Relaxed surfaces of ZrSnLi2S4 (P2/c)

Miller indices refer to the conventional cell with roughly a = 6.5 Å, b = 7.9 Å, c = 6.6 Å, beta = 111.0°. A slab's termination, or an adsorbate's site, needn't be the most stable one. Unless it was free, the lattice is the bulk crystal's, which may come from another functional.

A (121) slab (16 Li, 32 S, 8 Sn and 8 Zr atoms), relaxed in r2SCAN+D3(BJ) with the first 32 atoms held:
64
Lattice="10.6457 0 0 -0.2762 10.855 0 0 0 23.5802" pbc="T T F"
Li 3.681 7.641 10.208
S 6.203 7.765 10.249
S 1.16 7.69 10.33
Zr 3.82 2.451 10.431
Li 9.142 2.46 10.44
S 3.669 5.084 10.381
S 9.155 5.11 10.354
Zr 1.089 5.175 10.441
Li 6.412 5.166 10.432
Sn 6.274 10.555 10.396
S 1.24 2.542 10.49
S 6.4 2.516 10.518
Sn 9.004 7.926 10.476
S 3.472 10.792 10.542
S 9.075 10.716 10.623
Li 0.951 10.84 10.664
Li 9.142 5.099 12.917
S 6.621 5.148 13.038
S 1.018 5.223 12.957
S 9.13 2.542 13.09
Li 1.227 2.624 13.141
S 3.97 2.568 13.062
Zr 6.55 2.633 13.149
Sn 1.089 8.013 13.104
Li 3.681 10.773 13.148
Zr 9.004 10.764 13.139
S 6.7 0 13.199
Sn 3.82 5.384 13.184
S 0.939 10.829 13.226
S 3.891 8.174 13.331
S 8.933 8.25 13.251
Li 6.412 8.298 13.372
S 6.483 5.118 7.643
S 8.88 7.534 7.574
S 3.798 7.664 7.591
Sn 1.07 2.172 7.672
S 6.468 10.175 7.682
S 8.994 2.513 7.788
S 0.878 5.147 7.827
Sn 3.41 10.428 7.784
Zr 9.016 5.011 7.947
Li 3.869 5.082 7.894
Zr 6.257 7.716 7.864
Li 0.844 7.8 7.862
S 3.941 2.472 7.973
Li 6.458 2.652 8.003
S 0.766 10.427 8.011
Li 8.903 10.75 7.987
Zr 1.353 0.073 15.633
Li 3.912 2.433 15.577
S 6.429 2.612 15.607
Li 1.19 5.189 15.593
S 9.327 5.513 15.57
Li 6.5 0.002 15.686
Li 9.249 8.139 15.718
Zr 3.837 8.224 15.717
S 1.376 2.571 15.792
Sn 6.683 5.511 15.796
S 9.215 10.792 15.753
Sn 9.299 2.913 15.908
S 3.625 5.764 15.898
S 3.611 10.821 15.937
S 6.296 8.275 15.989
S 1.214 8.405 16.006

A (121) slab (16 Li, 32 S, 8 Sn and 8 Zr atoms), relaxed in r2SCAN+D3(BJ) with the first 32 atoms held:
64
Lattice="10.6457 0 0 -0.2762 10.855 0 0 0 23.5802" pbc="T T F"
S 8.88 7.534 6.324
S 3.798 7.664 6.341
Sn 1.07 2.172 6.422
S 6.483 5.118 6.393
S 6.468 10.175 6.432
S 8.994 2.513 6.538
Sn 3.41 10.428 6.534
S 0.878 5.147 6.577
Li 3.869 5.082 6.644
Zr 6.257 7.716 6.614
Li 0.844 7.8 6.612
S 3.941 2.472 6.723
Zr 9.016 5.011 6.697
Li 8.903 10.75 6.737
Li 6.458 2.652 6.753
S 0.766 10.427 6.761
Li 3.681 7.641 8.958
S 6.203 7.765 8.999
S 3.669 5.084 9.131
S 9.155 5.11 9.104
S 1.16 7.69 9.08
Sn 6.274 10.555 9.146
S 1.24 2.542 9.24
Zr 3.82 2.451 9.181
Li 9.142 2.46 9.19
Zr 1.089 5.175 9.191
Li 6.412 5.166 9.182
Sn 9.004 7.926 9.226
S 6.4 2.516 9.268
S 3.472 10.792 9.292
S 9.075 10.716 9.373
Li 0.951 10.84 9.414
S 0.977 5.178 11.705
S 3.971 2.545 11.834
Sn 1.051 7.921 11.858
S 3.904 8.161 11.921
Zr 8.944 10.738 11.926
S 0.961 10.815 11.876
Li 1.22 2.631 12.001
Zr 6.534 2.62 12.028
Sn 3.834 5.364 12.019
S 8.896 8.224 11.969
Li 3.763 10.795 11.951
S 6.423 10.846 11.973
S 9.141 2.537 12.082
S 6.598 5.18 12.051
Li 9.137 5.223 12.185
Li 6.427 8.229 12.299
Zr 1.364 0.044 14.283
Li 3.894 2.396 14.341
Zr 3.817 8.23 14.336
Li 1.163 5.135 14.375
S 6.398 2.549 14.47
Li 9.281 8.094 14.475
S 9.233 10.726 14.516
Li 6.234 10.821 14.475
S 1.371 2.534 14.58
S 9.315 5.491 14.582
S 3.618 10.793 14.616
S 3.588 5.778 14.655
S 1.23 8.4 14.732
Sn 9.294 2.819 14.796
Sn 6.633 5.476 14.754
S 6.255 8.239 14.765

A (121) slab with CO added as an adsorbate (1 C, 16 Li, 1 O, 32 S, 8 Sn and 8 Zr atoms), relaxed in r2SCAN+D3(BJ) with the first 32 atoms held:
66
Lattice="10.6457 0 0 -0.2762 10.855 0 0 0 23.5802" pbc="T T F"
S 8.88 7.534 6.324
S 3.798 7.664 6.341
Sn 1.07 2.172 6.422
S 6.483 5.118 6.393
S 6.468 10.175 6.432
S 8.994 2.513 6.538
Sn 3.41 10.428 6.534
S 0.878 5.147 6.577
Li 3.869 5.082 6.644
Zr 6.257 7.716 6.614
Li 0.844 7.8 6.612
S 3.941 2.472 6.723
Zr 9.016 5.011 6.697
Li 8.903 10.75 6.737
Li 6.458 2.652 6.753
S 0.766 10.427 6.761
Li 3.681 7.641 8.958
S 6.203 7.765 8.999
S 3.669 5.084 9.131
S 9.155 5.11 9.104
S 1.16 7.69 9.08
Sn 6.274 10.555 9.146
S 1.24 2.542 9.24
Zr 3.82 2.451 9.181
Li 9.142 2.46 9.19
Zr 1.089 5.175 9.191
Li 6.412 5.166 9.182
Sn 9.004 7.926 9.226
S 6.4 2.516 9.268
S 3.472 10.792 9.292
S 9.075 10.716 9.373
Li 0.951 10.84 9.414
S 0.982 5.18 11.702
S 3.971 2.541 11.833
Sn 1.048 7.94 11.853
S 3.909 8.163 11.918
Zr 8.969 10.741 11.924
S 0.958 10.801 11.869
Li 3.724 10.794 11.933
Li 1.216 2.609 11.989
Zr 6.534 2.608 12.029
S 6.599 5.172 12.048
Sn 3.832 5.361 12.01
S 8.903 8.222 11.965
S 6.43 10.845 11.972
S 9.142 2.537 12.086
Li 9.14 5.218 12.176
Li 6.43 8.242 12.288
Zr 1.358 0.037 14.345
Li 3.894 2.401 14.329
Zr 3.827 8.227 14.331
Li 1.164 5.157 14.352
S 6.393 2.547 14.472
Li 9.257 8.096 14.463
S 9.206 10.713 14.523
Li 6.28 10.821 14.471
S 1.372 2.555 14.555
S 9.315 5.492 14.577
S 3.616 10.787 14.644
Sn 6.624 5.469 14.744
S 3.598 5.779 14.654
S 1.227 8.366 14.71
Sn 9.295 2.838 14.793
S 6.262 8.237 14.759
C 1.289 0.04 16.774
O 1.249 0.036 17.901

A (121) slab with CO added as an adsorbate (1 C, 16 Li, 1 O, 32 S, 8 Sn and 8 Zr atoms), relaxed in r2SCAN+D3(BJ) with the first 32 atoms held:
66
Lattice="10.6457 0 0 -0.2762 10.855 0 0 0 23.5802" pbc="T T F"
S 8.88 7.534 6.324
S 3.798 7.664 6.341
Sn 1.07 2.172 6.422
S 6.483 5.118 6.393
S 6.468 10.175 6.432
S 8.994 2.513 6.538
Sn 3.41 10.428 6.534
S 0.878 5.147 6.577
Li 3.869 5.082 6.644
Zr 6.257 7.716 6.614
Li 0.844 7.8 6.612
S 3.941 2.472 6.723
Zr 9.016 5.011 6.697
Li 8.903 10.75 6.737
Li 6.458 2.652 6.753
S 0.766 10.427 6.761
Li 3.681 7.641 8.958
S 6.203 7.765 8.999
S 3.669 5.084 9.131
S 9.155 5.11 9.104
S 1.16 7.69 9.08
Sn 6.274 10.555 9.146
S 1.24 2.542 9.24
Zr 3.82 2.451 9.181
Li 9.142 2.46 9.19
Zr 1.089 5.175 9.191
Li 6.412 5.166 9.182
Sn 9.004 7.926 9.226
S 6.4 2.516 9.268
S 3.472 10.792 9.292
S 9.075 10.716 9.373
Li 0.951 10.84 9.414
S 0.978 5.175 11.703
S 3.972 2.548 11.832
Sn 1.04 7.916 11.858
S 3.905 8.163 11.914
Zr 8.943 10.735 11.926
S 0.959 10.814 11.87
Li 3.759 10.797 11.943
Li 1.215 2.627 11.994
Zr 6.533 2.62 12.024
S 6.598 5.182 12.046
Sn 3.835 5.368 12.016
S 8.896 8.224 11.978
S 6.42 10.848 11.972
S 9.138 2.536 12.076
Li 9.139 5.201 12.169
Li 6.428 8.241 12.307
Zr 1.364 0.049 14.278
Li 3.891 2.407 14.334
Zr 3.808 8.236 14.33
Li 1.167 5.126 14.361
S 6.394 2.56 14.469
S 9.236 10.747 14.509
Li 6.207 10.827 14.469
S 1.371 2.538 14.577
S 9.319 5.467 14.566
Li 9.3 8.108 14.56
S 3.619 10.804 14.603
Sn 6.634 5.471 14.738
S 3.586 5.782 14.65
Sn 9.297 2.815 14.794
S 6.237 8.255 14.771
S 1.234 8.413 14.756
C 9.003 8.054 16.75
O 8.858 7.974 17.863
